Relaxed crystal structures

TiW2O8 (P2/c), relaxed in HSE06:
{"group": "P2/c", "cell": {"a": 4.906, "b": 5.741, "c": 10.341, "beta": 117.85}, "sites": [["Ti", "2e", 0, 0.1662, 0.25], ["W", "4g", 0.224, 0.3221, 0.9863], ["O", "4g", 0.1717, 0.3879, 0.6123], ["O", "4g", 0.2119, 0.1654, 0.1351], ["O", "4g", 0.247, 0.0931, 0.8765], ["O", "4g", 0.311, 0.3886, 0.3923]]}

HfW2O8 (P2/c), relaxed in HSE06:
{"group": "P2/c", "cell": {"a": 4.955, "b": 5.868, "c": 10.716, "beta": 116.85}, "sites": [["Hf", "2e", 0, 0.1694, 0.25], ["W", "4g", 0.2243, 0.3252, 0.984], ["O", "4g", 0.1627, 0.3947, 0.6096], ["O", "4g", 0.2197, 0.1647, 0.1263], ["O", "4g", 0.25, 0.1049, 0.8767], ["O", "4g", 0.322, 0.3921, 0.3975]]}
